Relaxed structures from a DFT study of an interstitial O2 molecule in amorphous In-Ga-Zn oxide (In:Ga:Zn = 3:2:1)

They can include metastable forms and reference structures, such as a clean host or a free molecule. Learned potentials proposed many of the starting structures, and made any amorphous part.

A periodic cell (Ga24In36O104Zn12, charge -2), relaxed in HSE06:
176
Lattice="12.9798 0 0 0 12.9798 0 0 0 12.9798" pbc="T T T"
O 2.371 3.299 0.01
O 1.912 6.791 0.046
In 1.586 10.923 0.02
O 3.655 11.222 0.171
O 4.51 4.994 0.303
In 8.302 7.547 0.445
Ga 10.052 1.101 0.469
In 8.12 3.334 0.479
O 0.468 9.256 0.585
O 8.203 1.145 0.684
In 4.571 2.957 0.748
In 10.983 5.034 0.655
O 4.335 8.598 0.884
O 8.957 5.433 1.032
Zn 4.029 0.021 1.11
O 10.204 2.866 1.125
Ga 0.937 3.713 1.121
O 11.188 12.792 1.05
O 12.097 6.778 1.172
In 9.913 10.839 1.278
In 0.211 0.398 1.565
Ga 5.757 5.773 1.552
Zn 2.896 7.483 1.585
O 9.496 8.639 1.739
Ga 4.687 10.174 1.73
O 0.828 11.438 1.876
O 0.075 2.362 2.026
O 6.767 4.125 2.012
O 2.409 0.505 2.12
O 5.412 1.504 2.076
O 5.34 11.898 2.11
In 7.087 0.201 2.217
O 1.583 4.914 2.41
O 8.295 11.519 2.389
O 4.283 6.343 2.6
O 3.984 3.478 2.75
O 6.961 6.751 2.693
In 0.023 9.487 2.655
O 11.563 4.757 2.815
O 11.176 10.51 2.859
In 0.074 6.258 3.02
O 1.544 7.865 2.953
O 3.222 10.392 2.955
In 11.262 2.748 3.108
In 8.27 5.149 3.194
O 5.882 9.626 3.213
Ga 3.21 5.015 3.321
Ga 10.06 8.089 3.447
In 3.362 1.662 3.536
Zn 6.168 2.816 3.547
Ga 1.758 11.865 3.509
O 10.436 0.912 3.639
O 11.911 7.973 3.817
O 0.134 0.029 3.951
In 5.67 7.712 3.967
O 7.455 1.322 4.055
In 7.727 10.474 4.102
O 9.386 3.568 4.185
O 9.598 6.408 4.162
In 4.622 11.37 4.212
O 0.939 10.395 4.348
In 11.183 11.974 4.312
In 2.479 9.039 4.61
O 3.033 12.758 4.605
Ga 9.148 1.635 4.749
O 9.025 9 4.657
Zn 10.988 5.13 4.804
O 1.861 2.419 4.855
O 6.688 4.265 4.898
O 3.887 7.579 4.889
O 4.858 1.847 5.006
O 6.402 11.803 5.01
Ga 0.409 1.361 5.189
O 3.219 4.91 5.163
O 0.021 5.592 5.15
O 9.248 11.649 5.215
O 12.069 2.622 5.263
Zn 12.685 7.543 5.669
O 6.498 8.351 5.758
O 3.84 10.28 5.794
O 9.181 12.94 5.827
In 6.43 0.553 6.059
In 5.008 3.678 6.146
In 1.355 4.115 6.084
Zn 8.372 7.818 6.101
O 1.489 8.037 6.238
O 11.632 11.133 6.158
Zn 3.081 1.082 6.317
In 8.333 4.128 6.335
O 9.297 2.255 6.541
In 3.353 6.618 6.585
O 10.538 4.791 6.738
O 1.052 0.648 6.846
O 11.165 7.781 6.845
O 7.921 6.088 6.892
O 6.506 2.346 7.043
O 3.302 2.914 7.156
In 11.248 2.821 7.316
Ga 4.255 11.119 7.342
O 4.424 12.963 7.309
Ga 5.767 8.62 7.387
O 8.581 9.27 7.641
In 10.7 9.751 7.551
In 12.629 12.197 7.569
O 5.04 5.211 7.668
O 2.08 5.434 7.68
Zn 1.498 9.257 7.686
O 7.494 12.626 7.72
Ga 9.401 0.182 7.792
O 0.345 3.148 7.78
Ga 10.89 6.25 7.823
O 4.045 8.106 7.863
O 5.855 10.381 7.939
O 11.248 0.77 7.956
Ga 6.733 5.787 8.342
O 12.85 10.21 8.29
O 2.774 10.633 8.346
Ga 7.717 10.896 8.284
O 7.87 3.999 8.512
O 9.767 11.473 8.577
Ga 1.003 1.716 8.747
Ga 7.233 2.248 8.726
O 6.549 7.649 8.736
In 3.193 4.054 8.889
Zn 4.379 0.863 9.068
O 12.163 5.92 9.097
Zn 1.013 6.37 9.065
O 8.762 1.307 9.217
O 9.637 6.589 9.16
O 0.784 12.819 9.344
O 1.573 8.168 9.399
O 2.709 1.938 9.536
O 10.79 3.383 9.476
In 8.324 8.251 9.624
O 10.704 8.986 9.688
Ga 2.161 11.631 9.73
O 5.902 1.689 9.816
In 3.577 8.384 9.858
O 7.846 10.288 10.098
In 9.073 4.821 10.159
O 7.173 5.723 10.234
O 1.492 4.897 10.339
In 12.814 9.508 10.277
Ga 9.833 2.103 10.434
O 3.675 12.437 10.355
O 0.262 2.12 10.536
Zn 10.029 10.81 10.519
In 12.454 4.242 10.622
O 4.111 4.23 10.665
Ga 10.78 7.22 10.717
O 4.747 9.608 11.025
O 1.642 10.429 11
In 12.43 0.172 11.114
O 11.857 11.217 11.057
O 4.319 6.996 11.24
O 12.443 7.761 11.339
O 8.807 3.236 11.455
In 5.787 5.057 11.518
O 10.751 5.437 11.451
O 9.147 7.752 11.529
Ga 4.587 11.364 11.541
O 10.627 1.037 11.645
In 2.28 1.712 11.608
Zn 6.021 1.236 11.67
In 2.801 5.32 11.94
Ga 7.459 10.727 11.881
O 6.229 12.133 11.885
Ga 5.323 8.215 12.338
O 6.286 3.103 12.423
O 9.194 11.064 12.353
O 1.049 0.138 12.495
O 4.139 1.234 12.508
O 12.737 4.238 12.799
O 6.878 9.224 12.766
O 6.441 6.643 12.969
Ga 0.245 7.538 12.966
